Relaxed structures: P63/mmc Hf(10-11) on I41/amd YPO4(110)

5 cells of Hf(10-11) on 3 of YPO4(110), with [2-1-1-3] along [1-1-1]; the film is strained by +0.3% and −4.2% in the plane and +1.5% along its normal. The learned potential PET-MAD placed the film on the substrate, for up to three pairs of terminations. DFT then relaxed up to 6 Å on each side of the interface, with the rest of the substrate held and the rest of the film rigid, and the same atoms of each slab alone.

The interface (Hf50O96P24Y24), relaxed in r2SCAN+rVV10:
194
Lattice="5.7099 0 0 -1.8935 15.3498 0 0 0 44.8" pbc="T T F"
O 4.504 1.251 6.996
O 4.395 3.856 6.985
O 1.969 6.368 6.996
O 1.86 8.972 6.985
O -0.565 11.484 6.996
O -0.674 14.089 6.985
P 4.443 2.556 7.788
P 1.909 7.673 7.788
P -0.626 12.789 7.788
Y 0.317 5.115 7.992
Y 3.492 10.232 7.992
Y 0.958 15.348 7.992
O 3.165 2.28 8.679
O 0.002 2.838 8.691
O 0.631 7.397 8.679
O 3.177 7.955 8.691
O 3.806 12.513 8.679
O 0.643 13.071 8.691
O 1.24 0.347 9.502
O 1.929 4.772 9.508
O 4.415 5.463 9.502
O -0.606 9.889 9.508
O 1.881 10.58 9.502
O 2.57 15.006 9.508
P 5.708 0.001 10.348
Y 1.588 2.558 10.319
P 3.174 5.117 10.348
Y -0.947 7.675 10.319
P 0.64 10.234 10.348
Y 2.229 12.792 10.319
O 5.502 1.264 11.197
O 3.384 3.852 11.193
O 2.968 6.381 11.197
O 0.85 8.969 11.193
O 0.433 11.497 11.197
O -1.685 14.085 11.193
O 2.641 1.261 11.914
O 0.535 3.855 11.915
O 0.107 6.378 11.914
O 3.71 8.971 11.915
O 3.282 11.494 11.914
O 1.176 14.088 11.915
P 2.855 0 12.771
Y 4.443 2.558 12.771
P 0.321 5.117 12.771
Y 1.908 7.675 12.771
P 3.496 10.233 12.771
Y -0.626 12.791 12.771
O 4.082 0.364 13.622
O 4.803 4.753 13.622
O 1.548 5.481 13.622
O 2.268 9.869 13.622
O -0.986 10.597 13.622
O -0.266 14.986 13.622
O 0.36 2.194 14.346
O 2.815 2.922 14.346
O 3.536 7.311 14.346
O 0.281 8.039 14.346
O 1.001 12.428 14.346
O 3.456 13.155 14.346
Y 0 0 15.197
P 1.588 2.558 15.197
Y 3.175 5.117 15.197
P -0.947 7.675 15.197
Y 0.641 10.233 15.197
P 2.229 12.791 15.197
O 1.806 1.297 16.048
O 1.369 3.82 16.048
O -0.728 6.413 16.048
O 4.545 8.936 16.048
O 2.447 11.53 16.048
O 2.01 14.053 16.048
O 4.661 1.297 16.771
O 4.224 3.82 16.771
O 2.127 6.413 16.771
O 1.69 8.936 16.771
O -0.408 11.53 16.771
O -0.845 14.053 16.771
Y 2.855 0 17.622
P 4.443 2.558 17.622
Y 0.321 5.117 17.622
P 1.908 7.675 17.622
Y 3.496 10.233 17.622
P -0.626 12.791 17.622
O 3.215 2.194 18.473
O -0.04 2.922 18.473
O 0.681 7.311 18.473
O 3.136 8.039 18.473
O 3.856 12.428 18.473
O 0.601 13.155 18.473
O 1.227 0.364 19.197
O 1.948 4.753 19.197
O 4.403 5.481 19.197
O -0.587 9.869 19.197
O 1.868 10.597 19.197
O 2.589 14.986 19.197
P 0 0 20.048
Y 1.588 2.558 20.048
P 3.175 5.117 20.048
Y -0.947 7.675 20.048
P 0.641 10.233 20.048
Y 2.229 12.791 20.048
O 5.489 1.262 20.905
O 3.392 3.853 20.906
O 2.955 6.383 20.894
O 0.86 8.961 20.883
O 0.43 11.494 20.909
O -1.67 14.089 20.904
O 0.088 6.355 21.606
O 3.735 8.991 21.581
O 3.296 11.528 21.6
O 2.641 1.258 21.679
O 0.537 3.831 21.654
O 1.187 14.083 21.675
Y 1.891 7.68 22.428
P 3.51 10.25 22.435
Y 4.449 2.543 22.522
P 0.305 5.109 22.486
Y -0.622 12.806 22.506
P 0.962 15.344 22.539
O 2.266 9.879 23.25
O 4.78 4.749 23.335
O 1.527 5.494 23.337
O -0.988 10.629 23.303
O 4.073 0.355 23.413
O -0.264 14.97 23.396
O 0.228 8.084 23.934
O 3.451 7.416 24.023
O 0.382 2.158 24.116
O 2.845 2.893 24.148
O 1.026 12.407 24.131
O 3.451 13.19 24.128
P 4.716 7.783 24.817
Y 0.696 10.212 24.832
Y 3.151 5.171 24.915
P 1.592 2.556 24.974
P 2.285 12.672 24.984
Y 3.804 15.322 25.018
O -0.795 6.503 25.643
O 4.584 9.041 25.698
O 2.595 11.34 25.685
O 1.382 3.846 25.786
O 1.755 1.316 25.915
O 2.001 13.785 26.044
Hf 3.12 0.501 27.596
Hf 4.768 6.387 27.761
Hf -0.329 9.53 27.784
Hf 2.44 10.538 27.82
Hf 0.362 12.693 27.761
Hf 1.214 4.405 27.891
Hf 4.044 3.521 27.971
Hf 0.259 1.256 28.107
Hf 3.353 13.72 28.08
Hf 1.878 7.445 28.159
Hf 2.403 2.285 30.085
Hf 3.91 8.453 30.142
Hf -1.064 11.508 30.073
Hf -0.262 14.551 30.079
Hf 3.095 5.334 30.222
Hf 4.467 0.117 30.483
Hf 1.049 9.327 30.496
Hf 1.815 12.353 30.453
Hf 5.267 3.208 30.597
Hf 0.259 6.221 30.555
Hf 0.776 1.135 32.584
Hf 1.539 4.205 32.584
Hf 2.302 7.275 32.584
Hf 3.065 10.345 32.584
Hf 3.829 13.415 32.584
Hf 3.628 1.981 32.983
Hf 4.391 5.051 32.983
Hf -0.555 8.121 32.983
Hf 0.208 11.191 32.983
Hf 0.972 14.261 32.983
Hf -0.027 3.002 35.027
Hf 0.736 6.072 35.027
Hf 1.5 9.142 35.027
Hf 2.263 12.212 35.027
Hf 3.026 15.282 35.027
Hf 2.067 0.822 35.514
Hf 2.83 3.892 35.514
Hf 3.593 6.962 35.514
Hf 4.357 10.032 35.514
Hf -0.59 13.102 35.514
Hf 4.207 1.766 37.416
Hf 4.97 4.836 37.416
Hf 0.024 7.906 37.416
Hf 0.787 10.976 37.416
Hf 1.55 14.046 37.416
Hf 1.306 2.679 37.815
Hf 2.069 5.749 37.815
Hf 2.832 8.819 37.815
Hf 3.596 11.889 37.815
Hf -1.351 14.959 37.815

The strained slab of P63/mmc Hf(10-11) alone (Hf50), relaxed in r2SCAN+rVV10:
50
Lattice="5.7099 0 0 -1.8935 15.3498 0 0 0 24" pbc="T T F"
Hf 3.228 0.51 6.953
Hf 3.991 3.58 6.953
Hf 4.755 6.65 6.953
Hf -0.192 9.72 6.953
Hf 0.571 12.79 6.953
Hf 0.331 1.423 7.352
Hf 1.095 4.493 7.352
Hf 1.858 7.563 7.352
Hf 2.621 10.633 7.352
Hf 3.384 13.703 7.352
Hf 2.452 2.36 9.316
Hf 3.215 5.43 9.316
Hf 3.979 8.5 9.316
Hf -0.968 11.57 9.316
Hf -0.205 14.64 9.316
Hf 4.527 0.181 9.728
Hf 5.29 3.251 9.728
Hf 0.344 6.321 9.728
Hf 1.107 9.391 9.728
Hf 1.87 12.461 9.728
Hf 0.832 1.205 11.793
Hf 1.596 4.275 11.793
Hf 2.359 7.345 11.793
Hf 3.122 10.415 11.793
Hf 3.886 13.485 11.793
Hf 3.685 2.05 12.191
Hf 4.448 5.12 12.191
Hf -0.498 8.19 12.191
Hf 0.265 11.26 12.191
Hf 1.028 14.33 12.191
Hf 4.976 0.002 14.236
Hf 0.03 3.072 14.236
Hf 0.793 6.142 14.236
Hf 1.556 9.211 14.236
Hf 2.32 12.281 14.236
Hf 2.123 0.892 14.723
Hf 2.887 3.962 14.723
Hf 3.65 7.032 14.723
Hf 4.413 10.102 14.723
Hf -0.533 13.172 14.723
Hf 4.264 1.836 16.625
Hf 5.027 4.906 16.625
Hf 0.08 7.976 16.625
Hf 0.844 11.046 16.625
Hf 1.607 14.116 16.625
Hf 1.363 2.749 17.024
Hf 2.126 5.819 17.024
Hf 2.889 8.889 17.024
Hf 3.652 11.959 17.024
Hf -1.294 15.029 17.024
